Relaxed surfaces of Ni3Ag2O6 (C2/m)

Miller indices refer to the conventional cell with roughly a = 5.0 Å, b = 8.6 Å, c = 6.4 Å, beta = 105.0°. A slab's termination, or an adsorbate's site, needn't be the most stable one. Unless it was free, the lattice is the bulk crystal's, which may come from another functional.

A (100) slab with H2O added as an adsorbate (8 Ag, 2 H, 12 Ni and 25 O atoms), relaxed in r2SCAN+U with the first 13 atoms held:
47
Lattice="6.468 0 0 0 8.5601 0 0 0 22.4661" pbc="T T F"
O 1.289 1.439 6.063
O 1.278 4.299 6.147
O 1.288 7.163 6.058
Ag 3.322 1.44 6.495
Ag 3.319 7.153 6.496
Ni 0.205 0.021 6.585
Ni 0.186 2.889 6.556
Ni 0.193 5.713 6.567
O 5.402 1.424 6.974
O 5.485 4.304 6.992
O 5.408 7.173 6.982
O 0.425 2.778 8.542
O 0.461 5.843 8.539
O 0.409 0.025 8.603
Ag 2.453 2.817 8.815
Ni 5.74 4.291 8.845
Ag 2.488 5.763 8.81
Ni 5.679 1.404 8.863
Ni 5.697 7.181 8.861
O 4.49 0 9.237
O 4.502 5.755 9.241
O 4.469 2.79 9.258
O 5.976 1.491 10.712
O 5.956 4.278 10.733
O 5.952 7.082 10.727
Ag 1.529 1.463 11.146
Ni 4.767 2.881 11.11
Ni 4.755 5.659 11.114
Ag 1.504 7.067 11.143
Ni 4.714 8.551 11.12
O 3.555 1.505 11.437
O 3.577 4.261 11.391
O 3.528 7.004 11.442
O 5.076 2.849 12.984
O 5.075 5.683 12.981
O 4.99 8.542 12.967
Ni 3.821 1.388 13.413
Ni 3.818 7.141 13.409
Ag 0.683 2.837 13.468
Ni 3.848 4.263 13.463
Ag 0.69 5.703 13.474
O 2.711 2.815 13.94
O 2.752 8.547 13.874
O 2.718 5.711 13.95
O 4.269 4.256 15.617
H 3.665 3.497 15.684
H 3.667 5.016 15.689

A (100) slab with H2O added as an adsorbate (8 Ag, 2 H, 12 Ni and 25 O atoms), relaxed in r2SCAN+U with the first 13 atoms held:
47
Lattice="6.468 0 0 0 8.5601 0 0 0 22.4661" pbc="T T F"
O 1.289 1.439 6.063
O 1.278 4.299 6.147
O 1.288 7.163 6.058
Ag 3.322 1.44 6.495
Ag 3.319 7.153 6.496
Ni 0.205 0.021 6.585
Ni 0.186 2.889 6.556
Ni 0.193 5.713 6.567
O 5.402 1.424 6.974
O 5.485 4.304 6.992
O 5.408 7.173 6.982
O 0.425 2.778 8.542
O 0.461 5.843 8.539
O 0.41 0.026 8.601
Ag 2.453 2.809 8.813
Ni 5.738 4.292 8.845
Ag 2.485 5.764 8.813
Ni 5.682 1.406 8.864
Ni 5.697 7.184 8.86
O 4.49 0.005 9.238
O 4.471 2.79 9.248
O 4.501 5.76 9.237
O 5.977 1.495 10.717
O 5.952 4.284 10.731
O 5.944 7.091 10.729
Ni 4.765 2.88 11.108
Ni 4.749 5.663 11.107
Ag 1.494 7.084 11.147
Ni 4.709 8.551 11.119
Ag 1.521 1.509 11.18
O 3.552 1.5 11.437
O 3.57 4.262 11.369
O 3.518 7.003 11.434
O 5.045 2.852 12.998
O 5.05 5.676 12.979
O 4.968 8.525 12.979
Ni 3.803 1.396 13.424
Ni 3.785 4.256 13.39
Ni 3.788 7.116 13.409
Ag 0.669 5.648 13.451
Ag 0.643 2.809 13.613
O 2.707 8.537 13.848
O 2.718 2.837 13.924
O 2.691 5.681 13.908
H 6.272 0.319 14.113
H 1.303 0.372 14.551
O 0.407 0.76 14.744

A (100) slab with H2O added as an adsorbate (8 Ag, 2 H, 12 Ni and 25 O atoms), relaxed in r2SCAN+U with the first 13 atoms held:
47
Lattice="6.468 0 0 0 8.5601 0 0 0 22.4661" pbc="T T F"
O 1.289 1.439 6.063
O 1.278 4.299 6.147
O 1.288 7.163 6.058
Ag 3.322 1.44 6.495
Ag 3.319 7.153 6.496
Ni 0.205 0.021 6.585
Ni 0.186 2.889 6.556
Ni 0.193 5.713 6.567
O 5.402 1.424 6.974
O 5.485 4.304 6.992
O 5.408 7.173 6.982
O 0.425 2.778 8.542
O 0.461 5.843 8.539
O 0.41 0.035 8.596
Ag 2.445 2.79 8.817
Ni 5.723 4.309 8.849
Ni 5.666 1.42 8.851
Ag 2.473 5.793 8.865
Ni 5.694 7.203 8.866
O 4.491 0.02 9.235
O 4.461 2.815 9.166
O 4.481 5.803 9.304
O 5.985 1.51 10.696
O 5.997 4.335 10.707
O 5.997 7.13 10.72
Ag 1.57 1.6 11.139
Ni 4.76 0.037 11.168
Ni 4.815 2.925 11.169
Ni 4.821 5.712 11.16
Ag 1.577 7.033 11.163
O 3.65 4.33 11.52
O 3.587 1.526 11.6
O 3.606 7.074 11.565
O 1.145 0.101 12.76
H 0.175 0.069 12.969
O 5.221 5.713 13.03
O 5.107 0.019 13.087
O 5.226 2.88 13.219
Ni 3.984 4.29 13.511
Ag 0.862 5.691 13.525
Ni 3.997 7.139 13.539
Ni 4 1.464 13.585
Ag 0.85 2.861 13.631
H 2.131 0.028 13.794
O 2.899 5.718 14.019
O 2.907 2.889 14.091
O 3.03 0.002 14.302

A (100) slab with NH3 added as an adsorbate (8 Ag, 3 H, 1 N, 12 Ni and 24 O atoms), relaxed in r2SCAN+U with the first 13 atoms held:
48
Lattice="6.468 0 0 0 8.5601 0 0 0 22.4661" pbc="T T F"
O 1.289 1.439 6.063
O 1.278 4.299 6.147
O 1.288 7.163 6.058
Ag 3.322 1.44 6.495
Ag 3.319 7.153 6.496
Ni 0.205 0.021 6.585
Ni 0.186 2.889 6.556
Ni 0.193 5.713 6.567
O 5.402 1.424 6.974
O 5.485 4.304 6.992
O 5.408 7.173 6.982
O 0.425 2.778 8.542
O 0.461 5.843 8.539
O 0.41 0.031 8.603
Ag 2.453 2.832 8.8
Ni 5.742 4.297 8.844
Ag 2.487 5.788 8.824
Ni 5.675 1.405 8.861
Ni 5.703 7.185 8.867
O 4.469 2.801 9.245
O 4.504 5.771 9.248
O 4.491 8.556 9.248
O 5.955 1.49 10.716
O 5.957 4.285 10.732
O 5.976 7.081 10.733
Ni 4.711 0 11.13
Ag 1.513 1.477 11.132
Ni 4.757 2.894 11.096
Ni 4.761 5.677 11.114
Ag 1.528 7.104 11.163
O 3.534 1.537 11.42
O 3.57 4.282 11.364
O 3.549 7.034 11.467
O 4.987 0.03 12.967
O 5.041 2.871 12.981
O 5.061 5.663 12.984
Ni 3.787 1.412 13.39
Ni 3.772 4.265 13.376
Ag 0.682 5.662 13.432
Ag 0.66 2.84 13.452
Ni 3.86 7.138 13.51
O 2.691 0.011 13.799
O 2.693 2.849 13.923
O 2.688 5.655 13.935
N 4.526 7.233 15.527
H 5.484 7.535 15.659
H 3.907 7.936 15.915
H 4.375 6.363 16.021

A (100) slab with NH3 added as an adsorbate (8 Ag, 3 H, 1 N, 12 Ni and 24 O atoms), relaxed in r2SCAN+U with the first 13 atoms held:
48
Lattice="6.468 0 0 0 8.5601 0 0 0 22.4661" pbc="T T F"
O 1.289 1.439 6.063
O 1.278 4.299 6.147
O 1.288 7.163 6.058
Ag 3.322 1.44 6.495
Ag 3.319 7.153 6.496
Ni 0.205 0.021 6.585
Ni 0.186 2.889 6.556
Ni 0.193 5.713 6.567
O 5.402 1.424 6.974
O 5.485 4.304 6.992
O 5.408 7.173 6.982
O 0.425 2.778 8.542
O 0.461 5.843 8.539
O 0.41 0.025 8.602
Ag 2.455 2.829 8.807
Ni 5.74 4.291 8.846
Ag 2.489 5.767 8.811
Ni 5.68 1.404 8.864
Ni 5.697 7.181 8.863
O 4.492 0.001 9.241
O 4.502 5.755 9.245
O 4.47 2.791 9.261
O 5.984 1.494 10.711
O 5.958 4.278 10.735
O 5.955 7.083 10.729
Ag 1.542 1.468 11.125
Ni 4.771 2.881 11.113
Ni 4.757 5.655 11.118
Ag 1.51 7.081 11.13
Ni 4.721 8.55 11.125
O 3.563 1.502 11.44
O 3.583 4.258 11.403
O 3.531 7 11.448
O 5.093 2.844 12.979
O 5.089 5.679 12.979
O 4.993 8.539 12.976
Ni 3.823 1.383 13.419
Ag 0.704 2.833 13.44
Ag 0.712 5.69 13.438
Ni 3.822 7.135 13.414
Ni 3.883 4.257 13.513
O 2.721 2.813 13.939
O 2.765 8.54 13.916
O 2.727 5.701 13.951
N 4.468 4.275 15.581
H 5.411 4.428 15.919
H 3.874 5.036 15.892
H 4.107 3.415 15.978

A (100) slab with NH3 added as an adsorbate (8 Ag, 3 H, 1 N, 12 Ni and 24 O atoms, net moment 2 μB), relaxed in r2SCAN+U with the first 13 atoms held:
48
Lattice="6.468 0 0 0 8.5601 0 0 0 22.4661" pbc="T T F"
O 1.289 1.439 6.063
O 1.278 4.299 6.147
O 1.288 7.163 6.058
Ag 3.322 1.44 6.495
Ag 3.319 7.153 6.496
Ni 0.205 0.021 6.585
Ni 0.186 2.889 6.556
Ni 0.193 5.713 6.567
O 5.402 1.424 6.974
O 5.485 4.304 6.992
O 5.408 7.173 6.982
O 0.425 2.778 8.542
O 0.461 5.843 8.539
O 0.412 0.029 8.602
Ag 2.459 2.815 8.808
Ni 5.741 4.295 8.842
Ag 2.492 5.757 8.8
Ni 5.683 1.407 8.872
Ni 5.7 7.189 8.865
O 4.495 0.008 9.257
O 4.473 2.792 9.271
O 4.501 5.77 9.254
O 5.998 1.5 10.721
O 5.978 4.293 10.719
O 5.978 7.089 10.723
Ag 1.561 1.493 11.148
Ni 4.794 2.892 11.126
Ni 4.788 5.672 11.119
Ag 1.536 7.064 11.126
Ni 4.739 8.555 11.15
O 3.609 4.28 11.398
O 3.58 1.513 11.508
O 3.549 7.005 11.514
O 5.142 2.937 12.979
O 5.143 5.679 12.986
O 5.073 8.5 12.962
Ag 0.728 2.983 13.431
Ni 3.852 4.299 13.413
Ni 3.835 1.445 13.509
Ni 3.923 7.109 13.48
Ag 0.754 5.744 13.603
O 2.705 2.978 13.962
O 2.815 5.7 14.017
H 6.33 8.068 14.235
O 3.01 8.449 14.35
H 2.072 8.174 14.611
N 0.576 7.569 14.781
H 0.144 7.3 15.665

A (100) slab with NH3 added as an adsorbate (8 Ag, 3 H, 1 N, 12 Ni and 24 O atoms), relaxed in r2SCAN+U with the first 13 atoms held:
48
Lattice="6.468 0 0 0 8.5601 0 0 0 22.4661" pbc="T T F"
O 1.289 1.439 6.063
O 1.278 4.299 6.147
O 1.288 7.163 6.058
Ag 3.322 1.44 6.495
Ag 3.319 7.153 6.496
Ni 0.205 0.021 6.585
Ni 0.186 2.889 6.556
Ni 0.193 5.713 6.567
O 5.402 1.424 6.974
O 5.485 4.304 6.992
O 5.408 7.173 6.982
O 0.425 2.778 8.542
O 0.461 5.843 8.539
O 0.41 0.02 8.601
Ag 2.451 2.825 8.815
Ni 5.732 4.284 8.844
Ag 2.489 5.773 8.797
Ni 5.681 1.394 8.865
Ni 5.694 7.174 8.858
O 4.503 5.75 9.188
O 4.489 8.552 9.241
O 4.463 2.771 9.268
O 5.993 1.473 10.708
O 5.944 4.257 10.733
O 5.937 7.08 10.732
Ag 1.55 1.415 11.119
Ni 4.774 2.849 11.113
Ni 4.734 5.629 11.126
Ni 4.72 8.525 11.133
Ag 1.479 7.002 11.176
O 3.572 1.45 11.45
O 3.559 4.202 11.406
O 3.499 6.974 11.482
O 5.082 2.828 12.992
O 4.991 8.519 13.003
O 5.061 5.651 13.055
Ni 3.824 1.375 13.438
Ag 0.698 2.851 13.425
Ni 3.806 4.239 13.412
Ni 3.815 7.103 13.446
Ag 0.656 5.699 13.668
O 2.712 2.809 13.926
O 2.734 5.65 13.977
O 2.774 8.534 13.96
H 6.188 8.123 14.535
H 1.333 8.014 14.88
N 0.421 7.556 15.008
H 0.197 7.458 15.989

A (100) slab with NH3 added as an adsorbate (8 Ag, 3 H, 1 N, 12 Ni and 24 O atoms), relaxed in r2SCAN+U with the first 13 atoms held:
48
Lattice="6.468 0 0 0 8.5601 0 0 0 22.4661" pbc="T T F"
O 1.289 1.439 6.063
O 1.278 4.299 6.147
O 1.288 7.163 6.058
Ag 3.322 1.44 6.495
Ag 3.319 7.153 6.496
Ni 0.205 0.021 6.585
Ni 0.186 2.889 6.556
Ni 0.193 5.713 6.567
O 5.402 1.424 6.974
O 5.485 4.304 6.992
O 5.408 7.173 6.982
O 0.425 2.778 8.542
O 0.461 5.843 8.539
O 0.409 0.031 8.603
Ag 2.453 2.831 8.8
Ni 5.742 4.297 8.844
Ag 2.487 5.785 8.826
Ni 5.675 1.405 8.861
Ni 5.703 7.185 8.867
O 4.469 2.801 9.246
O 4.504 5.77 9.248
O 4.49 8.556 9.246
O 5.953 1.49 10.716
O 5.958 4.285 10.731
O 5.976 7.082 10.732
Ni 4.707 0 11.129
Ag 1.512 1.479 11.13
Ni 4.758 2.894 11.097
Ni 4.763 5.679 11.114
Ag 1.528 7.103 11.16
O 3.532 1.537 11.419
O 3.572 4.283 11.365
O 3.55 7.034 11.468
O 4.991 0.031 12.964
O 5.046 2.87 12.982
O 5.067 5.663 12.986
Ni 3.792 1.414 13.389
Ni 3.778 4.266 13.377
Ag 0.688 5.657 13.431
Ag 0.662 2.838 13.453
Ni 3.868 7.139 13.511
O 2.71 0.013 13.828
O 2.696 2.85 13.923
O 2.696 5.657 13.934
N 4.567 7.228 15.519
H 5.516 7.57 15.619
H 3.93 7.907 15.92
H 4.469 6.356 16.024

A (100) slab (8 Ag, 12 Ni and 24 O atoms), relaxed in r2SCAN+U with the first 13 atoms held:
44
Lattice="6.468 0 0 0 8.5601 0 0 0 22.4661" pbc="T T F"
O 1.289 1.439 6.063
O 1.278 4.299 6.147
O 1.288 7.163 6.058
Ag 3.322 1.44 6.495
Ag 3.319 7.153 6.496
Ni 0.205 0.021 6.585
Ni 0.186 2.889 6.556
Ni 0.193 5.713 6.567
O 5.402 1.424 6.974
O 5.485 4.304 6.992
O 5.408 7.173 6.982
O 0.425 2.778 8.542
O 0.461 5.843 8.539
O 0.408 0.025 8.603
Ag 2.452 2.815 8.813
Ni 5.741 4.291 8.844
Ag 2.486 5.769 8.814
Ni 5.679 1.403 8.863
Ni 5.696 7.183 8.861
O 4.489 0.002 9.235
O 4.502 5.756 9.236
O 4.47 2.789 9.252
O 5.973 1.493 10.714
O 5.953 4.28 10.732
O 5.94 7.086 10.732
Ni 4.763 2.878 11.103
Ni 4.747 5.659 11.107
Ni 4.702 8.55 11.124
Ag 1.523 1.464 11.154
Ag 1.489 7.07 11.155
O 3.55 1.502 11.425
O 3.566 4.257 11.364
O 3.515 6.998 11.429
O 5.041 2.858 12.991
O 5.036 5.667 12.986
O 4.956 8.538 12.977
Ni 3.788 1.392 13.41
Ni 3.769 4.261 13.381
Ni 3.782 7.129 13.402
Ag 0.652 2.841 13.471
Ag 0.656 5.688 13.473
O 2.696 8.542 13.822
O 2.685 2.842 13.902
O 2.687 5.678 13.912
